Relaxed structures from a DFT study of a Si vacancy near the interface of HfO2/SiO2 on Si0.75Ge0.25(001) strained to Si

They can include metastable forms and reference structures, such as a clean host or a free molecule. Learned potentials proposed many of the starting structures, and made any amorphous part.

A periodic cell (Ge22H4Hf33O130Si99, net moment 2 μB), relaxed in HSE06:
288
Lattice="10.8885 0 0 0 10.8885 0 1.0626 -0.3853 38.1647" pbc="T T T"
O 2.843 2.772 0.11
Si 4.045 3.868 0.243
O 8.314 8.151 0.159
Si 9.482 9.278 0.219
Si 1.599 1.752 0.348
Si 2.004 7.075 0.308
Si 4.073 9.406 0.306
Si 7.21 6.997 0.423
Si 7.498 1.812 0.512
Si 9.134 3.577 0.516
Si 0.249 8.148 1.516
Ge 2.829 0.071 1.573
Si 8.519 0.062 1.649
Si 5.675 2.791 1.628
Si 3.064 5.514 1.654
Ge 5.59 8.194 1.654
Ge 0.064 2.759 1.782
Ge 8.304 5.401 1.759
Si 4.295 1.401 2.96
Ge 1.549 4.218 3.016
Si 9.821 6.798 2.978
Si 1.517 9.531 2.988
Ge 7.026 9.633 2.986
Si 4.332 6.813 3.123
Si 9.763 1.3 3.193
Si 6.91 4.105 3.154
Si 5.619 0.069 4.379
Si 8.343 2.727 4.439
Ge 2.925 2.754 4.388
Si 2.909 8.209 4.378
Ge 8.412 8.174 4.354
Si 0.258 -0.036 4.486
Si 0.199 5.51 4.461
Si 5.643 5.484 4.53
Si 1.583 1.367 5.828
Si 6.971 1.391 5.77
Si 4.243 4.147 5.82
Si 9.717 4.106 5.804
Si 1.579 6.859 5.77
Si 7.033 6.851 5.825
Si 9.746 9.529 5.79
Si 4.289 9.567 5.756
Ge 8.345 0.007 7.137
Si 5.662 8.234 7.129
Si 2.976 0.03 7.176
Si 0.208 2.745 7.167
Ge 5.594 2.743 7.158
Si 8.381 5.496 7.185
Ge 2.937 5.551 7.229
Ge 11.076 8.144 7.179
Si 9.736 1.367 8.511
Si 1.549 4.122 8.546
Si 4.288 1.374 8.594
Ge 6.846 4.27 8.554
Si 9.719 6.8 8.606
Ge 1.708 9.422 8.551
Si 6.993 9.531 8.557
Si 11.077 -0.058 9.892
Si 5.681 0.017 9.93
Ge 8.298 2.743 9.937
Si 2.936 2.799 9.897
Si 11.094 5.441 9.949
Si 5.372 5.693 9.935
Ge 3.249 7.847 9.863
Si 8.342 8.178 9.937
Si 1.546 1.376 11.103
Si 4.389 9.48 11.242
Si 9.688 4.109 11.266
Si 1.607 6.777 11.298
Si 6.928 6.84 11.263
Si 9.695 9.531 11.333
Si 6.986 1.34 11.385
Si 4.277 4.142 11.351
Ge 2.935 0.041 12.45
Ge 11.043 2.635 12.525
Si 11.109 8.162 12.635
Si 5.64 2.73 12.731
Si 2.948 5.51 12.737
Ge 8.291 5.454 12.657
Si 8.336 -0.031 12.783
Ge 5.702 8.206 12.777
Ge 1.531 4.045 13.893
Si 1.632 9.568 13.858
Si 4.259 1.3 14.011
Si 9.72 6.839 14.02
Si 9.759 1.306 14.054
Si 6.956 4.087 14.139
Si 4.234 6.907 14.182
Ge 7.044 9.536 14.366
Si 2.624 2.466 15.211
Si 10.869 5.198 15.2
Si 0.534 0.151 15.282
Si 8.681 2.951 15.301
Si 3.257 8.765 15.338
Si 5.841 5.754 15.438
Si 5.043 10.425 15.374
Si 8.261 7.822 15.611
O 1.562 1.338 15.726
O 9.763 4.101 15.77
O 7.074 6.737 15.857
H 0.729 5.826 16.308
O 8.153 2.179 16.642
O 3.073 3.249 16.56
O 11.181 10.22 16.686
H 5.251 0 16.776
O 2.481 8.655 16.811
O 5.136 5.398 16.863
O 8.915 8.04 17.106
Si 1.276 9.354 17.664
O 6.48 3.536 18.049
Si 7.862 2.701 18.145
Si 2.595 3.359 18.1
O 1.076 3.966 18.209
O 10.05 5.894 18.172
Si 5.32 4.637 18.265
Si 9.801 7.482 18.353
O 11.23 8.235 18.362
O 9.233 3.451 18.619
O 2.67 1.893 18.747
O 3.829 4.201 18.76
Si 10.511 4.465 18.796
O 1.95 10.261 18.823
O 7.466 1.488 19.112
O 5.94 5.555 19.447
Si 2.053 0.745 19.678
O 9.026 7.738 19.783
O 11.439 1.253 20.049
O 6.658 10.068 20.132
Si 7.524 0.54 20.405
O 10.723 4.681 20.371
O 9.115 0.246 20.61
O 2.913 0.564 21.026
Si 6.377 5.176 20.961
Si 10.38 1.018 21.218
O 7.818 4.523 21.242
Si 9.197 7.975 21.38
Hf 5.993 8.787 21.455
O 5.271 4.155 21.596
O 6.37 6.648 21.661
O 7.058 1.205 21.791
O 3.242 5.755 21.834
O 10.355 8.934 21.775
Hf 9.709 4.451 21.982
O 4.15 8.222 22.042
O 10.024 2.4 22.062
O 9.313 6.561 22.223
O 7.848 8.545 22.193
O 2.847 3.143 22.332
O 1.555 7.7 22.315
Si 3.881 4.365 22.357
O 11.035 0.268 22.498
Si 3.014 7.184 22.535
O 5.414 10.248 22.737
Hf 3.128 1.03 22.934
O 11.271 4.797 23.309
Hf 0.695 9.229 23.293
O 2.592 9.953 23.446
Hf 7.572 6.625 23.483
Hf 6.573 0.842 23.683
O 4.884 1.928 23.733
O 1.579 1.815 23.881
O 3.835 4.595 24.012
O 6.465 5.002 23.989
Hf 10.431 1.537 24.113
O 8.849 4.857 24.105
O 8.399 1.975 24.165
O 3.346 7.206 24.207
O 5.877 7.6 24.206
Hf 1.837 3.824 24.337
Hf 4.441 9.187 24.288
O 11.456 7.822 24.823
Hf 10.419 6.026 24.89
O 8.721 7.431 24.941
O 10.637 10.607 24.899
O 6.214 10.15 25.055
O 3.706 0.326 25.231
Hf 7.493 3.601 25.178
Hf 5.037 5.912 25.153
O 11 3.058 25.421
O 1.37 5.478 25.615
O 6.567 1.672 25.687
Hf 4.531 2.182 25.867
O 2.708 3.001 26.053
O 5.579 4.002 26.095
Hf 2.151 7.31 26.173
O 3.703 8.768 26.187
O 6.692 6.263 26.492
O 3.749 6.02 26.671
O 8.605 9.76 26.681
O 9.782 5.991 26.766
Hf 6.823 -0.25 26.916
Hf 8.298 7.573 26.942
O 1.454 0.767 27.023
O 1.278 9.114 27.035
Hf 10.524 10.421 26.953
O 7.98 3.748 27.073
Hf 3.016 10.464 27.073
O 9.926 1.45 27.207
Hf 0.934 2.705 27.323
O 4.688 0.894 27.51
O 6.502 8.819 27.725
Hf 6.507 4.913 28.061
O 1.936 6.893 28.229
O 9.972 7.927 28.181
O 7.256 1.135 28.343
O 10.382 3.908 28.363
Hf 8.869 2.492 28.543
O 2.239 3.778 28.483
O 4.905 3.677 28.635
Hf 3.375 5.462 28.656
O 8.023 6.168 28.707
Hf 9.955 5.853 28.908
O 5.214 6.393 29.009
O 2.77 9.709 29.036
O 10.619 10.321 29.033
Hf 0.829 8.504 29.139
Hf 5.592 1.876 29.366
O 0.918 1.862 29.524
O 7.296 3.46 29.572
Hf 5.767 8.33 29.555
O 5.401 10.48 29.813
O 3.728 1.503 30.062
O 11.061 6.931 30.274
O 9.264 1.863 30.43
Hf 2.353 2.965 30.367
O 2.89 5.1 30.539
O 7.378 8.214 30.54
Hf 10.89 0.478 30.746
Hf 3.606 10.361 30.686
O 9.543 4.639 30.919
O 0.902 9.351 31.047
O 4.413 8.478 31.061
O 5.853 2.489 31.409
Hf 7.927 3.234 31.562
O 1.945 0.839 31.766
O 1.064 3.679 31.83
Si 10.584 4.487 32.133
Si 7.716 8.404 32.105
O 3.511 3.383 32.225
O 7.076 4.916 32.253
Hf 11.163 7.858 32.307
O 9.881 0.092 32.442
O 2.401 7.207 32.425
O 9.174 7.842 32.361
O 7.469 9.947 32.49
Hf 2.518 5.181 32.623
Si 4.83 2.593 32.678
O 7.817 1.701 32.798
O 11.243 5.804 32.777
O 6.511 7.585 32.92
O 3.215 9.835 32.864
O 4.25 1.115 33.044
Si 8.414 0.243 33.093
O 4.736 5.948 33.109
Hf 4.059 7.948 33.127
Si 2.743 0.468 33.155
O 9.776 3.579 33.243
Si 6.384 5.936 33.259
O 5.427 3.304 34.017
O 11.189 8.706 34.1
O 1.921 0.779 34.471
O 2.446 5.199 34.584
O 8.266 0.062 34.716
O 7.191 5.841 34.672
Si 9.986 3.425 34.902
O 3.424 7.607 34.982
O 11.511 2.876 35.246
O 8.799 2.491 35.432
O 9.63 4.899 35.445
O 9.268 7.454 35.417
O 3.487 2.522 35.5
Si 5.111 2.782 35.544
Si 10.762 8.128 35.535
Si 1.956 1.946 35.604
Si 8.49 6.053 35.635
Si 2.449 6.447 35.606
Si 7.808 1.233 35.727
O 6.198 1.56 35.672
O 11.833 6.974 35.891
O 5.439 3.771 36.8
O 10.818 9.197 36.787
O 1.868 1.25 37.062
O 2.856 5.879 37.077
O 7.873 5.988 37.133
O 8.117 0.777 37.235
H 5.785 9.598 37.266
H 10.688 3.624 37.36
O 4.021 7.927 38

A periodic cell (Ge22H4Hf33O130Si99), relaxed in HSE06:
288
Lattice="10.8885 0 0 0 10.8885 0 1.0626 -0.3853 38.1647" pbc="T T T"
O 2.836 2.786 0.102
O 8.299 8.158 0.147
Si 4.048 3.87 0.237
Si 9.473 9.278 0.212
Si 1.599 1.76 0.342
Si 1.996 7.079 0.309
Si 4.066 9.412 0.304
Si 7.209 6.992 0.417
Si 7.501 1.803 0.499
Si 9.142 3.569 0.497
Si 0.233 8.152 1.513
Ge 2.827 0.087 1.566
Si 8.52 0.061 1.648
Si 5.677 2.771 1.615
Si 3.064 5.516 1.644
Ge 5.588 8.192 1.643
Ge 8.33 5.399 1.74
Ge 0.061 2.756 1.779
Si 4.295 1.398 2.972
Ge 1.548 4.22 3.007
Si 9.822 6.8 2.992
Si 1.489 9.561 2.958
Ge 7.021 9.631 2.98
Si 6.943 4.077 3.115
Si 4.328 6.816 3.11
Si 9.763 1.299 3.194
Si 2.88 8.24 4.315
Si 5.617 0.053 4.391
Si 8.354 2.717 4.449
Ge 2.921 2.766 4.392
Ge 8.396 8.175 4.364
Si 0.248 -0.026 4.498
Si 0.214 5.511 4.469
Si 5.676 5.455 4.459
Si 1.599 6.899 5.739
Si 4.252 9.541 5.734
Si 1.584 1.38 5.838
Si 6.969 1.382 5.778
Si 9.728 4.11 5.814
Si 4.284 4.164 5.781
Si 7.006 6.818 5.799
Si 9.735 9.528 5.799
Ge 3.233 5.835 7.132
Si 5.377 7.947 7.082
Ge 8.28 -0.056 7.158
Si 2.97 0.021 7.178
Si 0.273 2.814 7.19
Ge 5.598 2.754 7.16
Si 8.369 5.495 7.186
Ge 11.087 8.15 7.181
Si 9.732 1.372 8.502
Si 1.714 4.29 8.506
Si 6.836 9.38 8.516
Si 4.287 1.375 8.587
Ge 6.828 4.288 8.579
Si 9.716 6.805 8.599
Ge 1.719 9.414 8.579
Si 5.663 -0.015 9.913
Si 11.072 -0.047 9.893
Ge 8.299 2.747 9.937
Si 2.959 2.839 9.883
Si 11.132 5.469 9.929
Si 8.306 8.167 9.92
Si 5.354 5.71 10.004
Ge 3.241 7.859 9.971
Si 1.545 1.411 11.08
Si 9.712 4.12 11.241
Si 1.581 6.792 11.348
Si 6.939 6.838 11.297
Si 4.38 9.511 11.293
Si 9.668 9.538 11.317
Si 6.983 1.324 11.367
Si 4.284 4.132 11.387
Ge 2.922 0.086 12.462
Ge 11.045 2.648 12.521
Si 5.65 2.715 12.74
Ge 8.319 5.454 12.66
Si 11.078 8.183 12.651
Si 8.328 -0.027 12.785
Si 2.942 5.508 12.755
Ge 5.706 8.214 12.799
Ge 1.524 4.047 13.906
Si 1.619 9.592 13.854
Si 4.259 1.313 14.032
Si 9.758 1.316 14.048
Si 9.719 6.847 14.043
Si 6.97 4.086 14.133
Si 4.229 6.909 14.191
Ge 7.044 9.546 14.385
Si 2.62 2.473 15.225
Si 10.872 5.205 15.217
Si 0.527 0.163 15.288
Si 8.685 2.958 15.306
Si 3.244 8.771 15.332
Si 5.84 5.75 15.437
Si 5.033 10.426 15.384
Si 8.252 7.825 15.624
O 1.559 1.344 15.74
O 9.765 4.107 15.783
O 7.064 6.739 15.866
H 0.74 5.823 16.325
O 8.155 2.183 16.643
O 3.067 3.26 16.571
O 11.165 10.229 16.69
H 5.23 -0.006 16.789
O 2.462 8.66 16.802
O 5.14 5.378 16.86
O 8.902 8.042 17.12
Si 1.263 9.361 17.663
Si 7.863 2.695 18.149
Si 2.592 3.364 18.111
O 6.474 3.521 18.066
O 1.073 3.969 18.22
O 10.047 5.897 18.177
Si 5.32 4.63 18.27
Si 9.794 7.484 18.361
O 11.221 8.241 18.366
O 9.229 3.453 18.625
O 2.669 1.898 18.755
O 3.827 4.205 18.771
Si 10.507 4.468 18.803
O 1.946 10.264 18.818
O 7.478 1.474 19.108
O 5.944 5.554 19.445
Si 2.05 0.745 19.678
O 9.022 7.736 19.792
O 11.436 1.251 20.05
O 6.66 10.061 20.133
Si 7.527 0.532 20.406
O 10.718 4.685 20.377
O 9.116 0.238 20.62
O 2.911 0.559 21.026
Si 6.377 5.174 20.961
Si 10.381 1.014 21.222
O 7.817 4.52 21.245
Si 9.195 7.973 21.388
Hf 5.993 8.782 21.456
O 5.269 4.153 21.595
O 6.37 6.645 21.663
O 7.056 1.202 21.789
O 3.24 5.752 21.834
O 10.353 8.932 21.783
Hf 9.707 4.447 21.987
O 4.149 8.218 22.043
O 10.024 2.397 22.065
O 9.312 6.558 22.23
O 7.846 8.542 22.201
O 2.847 3.139 22.331
O 1.554 7.698 22.316
Si 3.88 4.361 22.356
O 11.041 0.267 22.5
Si 3.013 7.181 22.536
O 5.412 10.245 22.737
Hf 3.127 1.027 22.934
O 11.271 4.794 23.311
Hf 0.696 9.227 23.296
O 2.593 9.95 23.447
Hf 7.571 6.622 23.487
Hf 6.573 0.838 23.681
O 4.883 1.924 23.732
O 1.58 1.812 23.883
O 3.835 4.591 24.011
O 6.463 4.998 23.988
Hf 10.431 1.534 24.116
O 8.848 4.853 24.108
O 8.4 1.971 24.164
O 3.345 7.202 24.208
O 5.875 7.596 24.208
Hf 1.838 3.821 24.338
Hf 4.441 9.184 24.289
O 11.457 7.819 24.825
Hf 10.419 6.023 24.89
O 8.722 7.428 24.943
O 10.638 10.602 24.899
O 6.215 10.146 25.054
O 3.707 0.322 25.231
Hf 7.492 3.597 25.177
Hf 5.036 5.907 25.153
O 11 3.055 25.422
O 1.37 5.475 25.616
O 6.567 1.668 25.686
Hf 4.531 2.178 25.866
O 2.708 2.998 26.054
O 5.578 3.998 26.095
Hf 2.151 7.306 26.173
O 3.704 8.764 26.188
O 6.693 6.259 26.491
O 3.749 6.016 26.671
O 8.605 9.757 26.681
O 9.783 5.988 26.767
Hf 6.823 -0.253 26.914
Hf 8.298 7.57 26.943
O 1.454 0.763 27.022
O 1.278 9.111 27.035
Hf 10.524 10.417 26.953
O 7.981 3.744 27.072
Hf 3.017 10.46 27.073
O 9.927 1.446 27.205
Hf 0.935 2.701 27.323
O 4.688 0.89 27.509
O 6.502 8.815 27.723
Hf 6.508 4.909 28.059
O 1.937 6.89 28.229
O 9.973 7.924 28.181
O 7.257 1.131 28.342
O 10.383 3.904 28.361
Hf 8.87 2.488 28.541
O 2.239 3.775 28.483
O 4.906 3.673 28.634
Hf 3.376 5.459 28.656
O 8.023 6.164 28.706
Hf 9.956 5.849 28.907
O 5.215 6.389 29.008
O 2.771 9.706 29.036
O 10.62 10.318 29.032
Hf 0.83 8.5 29.138
Hf 5.593 1.873 29.363
O 0.921 1.859 29.522
O 7.297 3.456 29.57
Hf 5.767 8.326 29.552
O 5.402 10.476 29.81
O 3.729 1.499 30.061
O 11.062 6.928 30.273
O 9.266 1.861 30.428
Hf 2.355 2.961 30.366
O 2.893 5.096 30.54
O 7.378 8.205 30.535
Hf 10.892 0.475 30.744
Hf 3.608 10.357 30.684
O 9.544 4.638 30.914
O 0.904 9.348 31.045
O 4.413 8.474 31.058
O 5.854 2.487 31.405
Hf 7.928 3.231 31.559
O 1.947 0.836 31.764
O 1.064 3.675 31.827
Si 10.584 4.484 32.129
Si 7.716 8.398 32.1
O 3.511 3.378 32.226
O 7.077 4.913 32.249
Hf 11.163 7.854 32.303
O 9.881 0.087 32.437
O 2.401 7.203 32.423
O 9.174 7.837 32.358
O 7.468 9.942 32.479
Hf 2.518 5.177 32.622
Si 4.831 2.589 32.675
O 7.816 1.696 32.792
O 11.243 5.8 32.776
O 6.512 7.581 32.917
O 3.216 9.831 32.86
O 4.253 1.109 33.04
Si 8.412 0.237 33.085
O 4.737 5.944 33.108
Hf 4.06 7.944 33.123
Si 2.746 0.464 33.152
O 9.774 3.576 33.236
Si 6.384 5.932 33.256
O 5.433 3.299 34.013
O 11.186 8.704 34.096
O 1.926 0.773 34.469
O 2.447 5.199 34.584
O 8.264 0.053 34.706
O 7.191 5.836 34.67
Si 9.988 3.419 34.894
O 3.425 7.607 34.98
O 11.515 2.874 35.231
O 8.803 2.482 35.425
O 9.631 4.892 35.439
O 9.267 7.447 35.413
O 3.492 2.519 35.495
Si 5.116 2.778 35.54
Si 10.759 8.127 35.53
Si 1.96 1.945 35.597
Si 8.491 6.046 35.631
Si 2.449 6.448 35.604
Si 7.812 1.224 35.719
O 6.203 1.555 35.67
O 11.831 6.975 35.886
O 5.446 3.768 36.795
O 10.813 9.197 36.781
O 1.866 1.255 37.057
O 2.853 5.885 37.076
O 7.875 5.977 37.13
O 8.129 0.761 37.222
H 10.711 3.596 37.34
H 5.769 9.604 37.259
O 4.006 7.938 38.005

A periodic cell (Ge22H4Hf33O130Si99, charge -1, net moment 1 μB), relaxed in HSE06:
288
Lattice="10.8885 0 0 0 10.8885 0 1.0626 -0.3853 38.1647" pbc="T T T"
O 2.837 2.763 0.077
O 8.307 8.14 0.129
Si 4.038 3.858 0.248
Si 9.473 9.269 0.226
Si 1.597 1.743 0.348
Si 1.996 7.067 0.32
Si 4.066 9.391 0.308
Si 7.204 6.989 0.426
Si 7.491 1.8 0.518
Si 9.128 3.563 0.511
Si 0.238 8.141 1.522
Ge 2.825 0.062 1.57
Si 5.667 2.772 1.629
Si 8.51 0.05 1.655
Si 3.056 5.503 1.659
Ge 5.585 8.185 1.658
Ge 0.059 2.749 1.777
Ge 8.307 5.393 1.752
Si 4.288 1.385 2.968
Ge 1.539 4.204 3.021
Si 9.812 6.79 2.988
Si 1.506 9.531 2.985
Ge 7.02 9.623 2.998
Si 6.914 4.09 3.143
Si 4.327 6.803 3.128
Si 9.76 1.292 3.195
Si 5.608 0.052 4.395
Ge 2.927 2.748 4.391
Si 8.343 2.718 4.445
Si 2.887 8.203 4.369
Ge 8.399 8.159 4.371
Si 0.252 -0.04 4.495
Si 0.2 5.51 4.466
Si 5.643 5.455 4.517
Si 1.58 1.366 5.836
Si 6.965 1.387 5.778
Si 9.717 4.102 5.81
Si 4.204 4.169 5.816
Si 1.612 6.815 5.773
Si 6.999 6.845 5.826
Si 4.285 9.531 5.76
Si 9.745 9.519 5.801
Ge 5.576 2.763 7.145
Si 2.98 0.016 7.175
Ge 8.319 -0.02 7.152
Si 0.246 2.784 7.185
Si 8.367 5.501 7.183
Ge 0.213 8.125 7.168
Si 5.489 8.057 7.168
Ge 3.185 5.781 7.271
Si 9.739 1.376 8.497
Si 1.657 4.232 8.467
Si 6.916 9.457 8.51
Si 4.29 1.377 8.588
Ge 6.804 4.308 8.562
Si 9.721 6.804 8.6
Ge 1.739 9.39 8.565
Si 11.088 -0.058 9.878
Si 5.683 0.002 9.913
Si 2.94 2.836 9.867
Ge 8.29 2.763 9.919
Si 11.132 5.449 9.915
Ge 3.3 7.825 9.941
Si 8.325 8.184 9.918
Si 5.322 5.765 9.971
Si 1.554 1.4 11.076
Si 9.706 4.125 11.234
Si 1.6 6.785 11.317
Si 6.937 6.849 11.277
Si 4.392 9.509 11.274
Si 9.688 9.539 11.316
Si 6.988 1.342 11.365
Si 4.278 4.151 11.355
Ge 2.936 0.08 12.45
Ge 11.045 2.647 12.504
Ge 8.316 5.466 12.643
Si 11.099 8.177 12.635
Si 5.646 2.735 12.72
Si 2.943 5.509 12.746
Si 8.339 -0.019 12.774
Ge 5.716 8.222 12.79
Si 1.632 9.588 13.848
Ge 1.524 4.045 13.896
Si 4.266 1.321 14.016
Si 9.766 1.321 14.044
Si 9.725 6.85 14.029
Si 6.971 4.098 14.118
Si 4.237 6.913 14.181
Ge 7.053 9.554 14.374
Si 2.624 2.471 15.211
Si 10.87 5.205 15.203
Si 0.538 0.164 15.276
Si 8.685 2.967 15.29
Si 3.259 8.775 15.324
Si 5.851 5.759 15.425
Si 5.042 10.436 15.372
Si 8.258 7.832 15.61
O 1.572 1.34 15.746
O 9.762 4.113 15.79
O 7.072 6.747 15.876
H 0.734 5.822 16.317
O 8.148 2.198 16.637
O 3.073 3.258 16.566
O 11.174 10.232 16.688
H 5.234 0.005 16.78
O 2.479 8.664 16.806
O 5.156 5.376 16.857
O 8.91 8.047 17.116
Si 1.274 9.363 17.65
Si 7.868 2.699 18.142
Si 2.598 3.367 18.099
O 6.475 3.519 18.101
O 1.078 3.969 18.222
O 10.05 5.902 18.188
Si 5.322 4.635 18.264
Si 9.803 7.492 18.35
O 11.231 8.246 18.367
O 9.233 3.454 18.632
O 2.674 1.907 18.762
O 3.828 4.212 18.768
Si 10.511 4.469 18.794
O 1.948 10.265 18.82
O 7.498 1.469 19.104
O 5.937 5.564 19.448
Si 2.051 0.747 19.669
O 9.033 7.745 19.791
O 11.437 1.254 20.05
O 6.664 10.064 20.136
Si 7.531 0.536 20.403
O 10.722 4.68 20.375
O 9.117 0.234 20.64
O 2.908 0.563 21.025
Si 6.373 5.175 20.957
Si 10.387 1.015 21.223
O 7.815 4.525 21.251
Si 9.197 7.973 21.385
Hf 5.995 8.779 21.448
O 5.268 4.153 21.597
O 6.365 6.643 21.667
O 7.052 1.209 21.785
O 3.239 5.755 21.836
O 10.346 8.934 21.801
Hf 9.709 4.449 21.978
O 10.028 2.396 22.07
O 4.151 8.221 22.052
O 9.315 6.558 22.23
O 7.844 8.537 22.198
O 2.842 3.143 22.333
O 1.555 7.701 22.319
Si 3.878 4.363 22.355
O 11.054 0.271 22.501
Si 3.013 7.183 22.538
O 5.422 10.24 22.735
Hf 3.122 1.029 22.927
O 11.27 4.794 23.313
Hf 0.698 9.23 23.3
O 2.597 9.952 23.449
Hf 7.571 6.617 23.482
Hf 6.573 0.84 23.674
O 4.88 1.92 23.729
O 1.582 1.815 23.888
O 3.835 4.592 24.011
O 6.463 4.995 23.99
Hf 10.433 1.537 24.115
O 8.847 4.854 24.112
O 8.4 1.97 24.165
O 3.345 7.202 24.21
O 5.877 7.593 24.213
Hf 1.837 3.823 24.339
Hf 4.445 9.184 24.286
O 11.457 7.821 24.828
Hf 10.418 6.024 24.889
O 8.719 7.428 24.942
O 10.637 10.604 24.899
O 6.217 10.148 25.053
O 3.708 0.321 25.237
Hf 7.493 3.597 25.178
Hf 5.037 5.906 25.155
O 10.999 3.055 25.424
O 1.369 5.476 25.617
O 6.566 1.669 25.682
Hf 4.53 2.175 25.865
O 2.709 2.999 26.056
O 5.578 3.997 26.096
Hf 2.153 7.307 26.175
O 3.705 8.764 26.188
O 6.692 6.259 26.494
O 3.749 6.015 26.672
O 8.606 9.757 26.682
O 9.783 5.99 26.767
Hf 6.823 -0.251 26.913
Hf 8.298 7.569 26.943
O 1.456 0.762 27.021
O 1.28 9.111 27.038
Hf 10.525 10.417 26.955
O 7.981 3.745 27.072
Hf 3.018 10.459 27.076
O 9.927 1.445 27.207
Hf 0.936 2.7 27.326
O 4.691 0.891 27.51
O 6.498 8.82 27.723
Hf 6.508 4.909 28.061
O 1.943 6.893 28.23
O 9.972 7.925 28.182
O 7.258 1.133 28.34
O 10.384 3.905 28.36
Hf 8.871 2.489 28.544
O 2.239 3.776 28.482
O 4.906 3.677 28.636
Hf 3.378 5.458 28.66
O 8.023 6.166 28.706
Hf 9.955 5.848 28.912
O 5.216 6.391 29.008
O 2.771 9.71 29.041
O 10.62 10.318 29.032
Hf 0.829 8.499 29.143
Hf 5.594 1.874 29.368
O 0.918 1.859 29.518
O 7.298 3.458 29.571
Hf 5.764 8.329 29.555
O 5.406 10.484 29.815
O 3.727 1.503 30.054
O 11.065 6.924 30.27
O 9.268 1.862 30.428
Hf 2.352 2.962 30.368
O 2.891 5.094 30.538
O 7.376 8.207 30.534
Hf 10.891 0.475 30.747
Hf 3.611 10.363 30.69
O 9.544 4.641 30.91
O 0.894 9.346 31.047
O 4.412 8.478 31.057
O 5.85 2.491 31.404
Hf 7.927 3.233 31.567
O 1.943 0.836 31.758
O 1.059 3.674 31.825
Si 10.58 4.484 32.13
Si 7.714 8.395 32.1
O 3.506 3.375 32.223
O 7.071 4.915 32.243
O 9.173 7.831 32.349
Hf 11.162 7.855 32.317
O 9.877 0.089 32.437
O 2.398 7.202 32.421
O 7.47 9.939 32.48
Hf 2.516 5.176 32.629
Si 4.827 2.588 32.677
O 7.809 1.69 32.782
O 11.242 5.8 32.775
O 6.508 7.579 32.913
O 3.208 9.829 32.857
O 4.249 1.103 33.021
Si 8.409 0.236 33.091
O 4.732 5.944 33.102
Hf 4.054 7.942 33.133
Si 2.739 0.464 33.151
O 9.763 3.576 33.23
Si 6.38 5.93 33.257
O 5.427 3.297 34.013
O 11.176 8.71 34.097
O 1.915 0.774 34.462
O 2.447 5.197 34.581
O 8.258 0.055 34.708
O 7.186 5.835 34.666
Si 9.979 3.419 34.899
O 3.418 7.601 34.977
O 11.507 2.871 35.221
O 8.788 2.482 35.41
O 9.623 4.895 35.428
O 9.26 7.448 35.398
O 3.482 2.517 35.475
Si 5.106 2.776 35.548
Si 10.75 8.128 35.538
Si 1.952 1.941 35.602
Si 8.483 6.049 35.637
Si 2.442 6.442 35.614
Si 7.802 1.224 35.728
O 6.192 1.549 35.658
O 11.821 6.967 35.864
O 5.437 3.765 36.794
O 10.814 9.191 36.784
O 1.864 1.245 37.051
O 2.839 5.875 37.078
O 7.866 5.981 37.127
O 8.119 0.769 37.227
H 10.67 3.588 37.341
H 5.772 9.579 37.259
O 4.016 7.91 37.989
